Relaxed structures from a DFT study of these cases:
- solid Rh2(C14H18)(CO)4 (C14H18 has SMILES CC1=C(C)C2=C(C)C(C)=C(C)C2=C1C); molecular crystal, 4 formula units per primitive cell
- gaseous Rh2(C14H18)(CO)4 (C14H18 has SMILES CC1=C(C)C2=C(C)C(C)=C(C)C2=C1C); 4 formula units per primitive cell

They can include metastable forms, forms that only their symmetry keeps from distorting, and reference structures, such as a clean host or a free molecule. Many lattices were held, and may come from another functional.

The crystal (Rh2(C14H18)(CO)4), relaxed in rev-vdW-DF2 with the lattice free:
{"group": "P2_1/c", "cell": {"a": 12.22, "b": 10.751, "c": 15.901, "beta": 120.2}, "sites": [["C", "4e", 0.0006, 0.5444, 0.6177], ["C", "4e", 0.0472, 0.6937, 0.3797], ["C", "4e", 0.0796, 0.234, 0.2019], ["C", "4e", 0.0819, 0.5684, 0.418], ["C", "4e", 0.0962, 0.015, 0.4186], ["C", "4e", 0.1448, 0.7241, 0.9501], ["C", "4e", 0.1688, 0.6739, 0.2422], ["C", "4e", 0.1789, 0.5935, 0.972], ["C", "4e", 0.2089, 0.5719, 0.5024], ["C", "4e", 0.2423, 0.7024, 0.5261], ["C", "4e", 0.2755, 0.0374, 0.0666], ["C", "4e", 0.2888, 0.5885, 0.0687], ["C", "4e", 0.3352, 0.0244, 0.6319], ["C", "4e", 0.337, 0.7138, 0.0977], ["C", "4e", 0.3408, 0.5607, 0.8666], ["C", "4e", 0.3432, 0.5255, 0.3791], ["C", "4e", 0.4439, 0.7493, 0.196], ["C", "4e", 0.4794, 0.1976, 0.4901], ["H", "4e", 0.025, 0.0305, 0.4409], ["H", "4e", 0.0437, 0.0003, 0.3393], ["H", "4e", 0.053, 0.5584, 0.5786], ["H", "4e", 0.0557, 0.1291, 0.8932], ["H", "4e", 0.0712, 0.5375, 0.6957], ["H", "4e", 0.0726, 0.1828, 0.7393], ["H", "4e", 0.1263, 0.1603, 0.2565], ["H", "4e", 0.1432, 0.2423, 0.6735], ["H", "4e", 0.1516, 0.1012, 0.4336], ["H", "4e", 0.2495, 0.1246, 0.0248], ["H", "4e", 0.2504, 0.0459, 0.1241], ["H", "4e", 0.2833, 0.0368, 0.6717], ["H", "4e", 0.3218, 0.1094, 0.5892], ["H", "4e", 0.3788, 0.0274, 0.1025], ["H", "4e", 0.409, 0.7377, 0.7475], ["H", "4e", 0.4364, 0.0166, 0.6861], ["H", "4e", 0.4824, 0.177, 0.2743], ["H", "4e", 0.4883, 0.6635, 0.6929], ["O", "4e", 0.1423, 0.7031, 0.1635], ["O", "4e", 0.3334, 0.5002, 0.8028], ["O", "4e", 0.3742, 0.2213, 0.4652], ["O", "4e", 0.425, 0.0371, 0.8852], ["Rh", "4e", 0.2116, 0.6245, 0.3673], ["Rh", "4e", 0.3541, 0.6526, 0.9703]]}

A free molecule (18 C, 18 H, 4 O and 2 Rh atoms), relaxed in rev-vdW-DF2:
42
pbc="F F F"
H 2.416 2.877 -2.173
H 2.127 1.655 -3.434
H 3.43 1.424 -2.245
H -2.888 -3.138 0.802
H -3.549 -2.444 -0.696
H -3.902 -1.686 0.874
H 2.768 -2.036 -0.671
H 2.408 -1.765 -2.39
H 3.595 -0.738 -1.553
H -0.983 3.336 -0.404
H -0.933 3.02 -2.153
H 0.479 3.725 -1.332
H 0.92 -3.371 0.221
H -0.199 -3.647 -1.133
H -0.751 -3.875 0.543
H -3.866 0.587 0.764
H -3.54 1.138 -0.896
H -2.831 2.001 0.487
O 3.866 -0.108 2.28
O 1.341 3.508 2.459
O 0.801 -2.321 3.759
O -1.724 1.295 3.938
C 2.96 0.335 1.697
C 1.416 2.547 1.806
C 0.242 -1.627 3.008
C -1.302 0.584 3.118
C 2.404 1.796 -2.373
C -3.121 -2.194 0.292
C 2.635 -1.259 -1.436
C -0.336 2.996 -1.225
C -0.123 -3.25 -0.106
C -3.093 1.005 0.105
C 1.446 1.082 -1.474
C -1.904 -1.337 0.142
C 1.536 -0.308 -1.066
C 0.193 1.616 -0.971
C -0.548 -1.813 -0.061
C -1.891 0.111 0.035
C 0.23 -0.685 -0.548
C -0.588 0.487 -0.49
Rh 1.542 1.041 0.714
Rh -0.681 -0.564 1.786
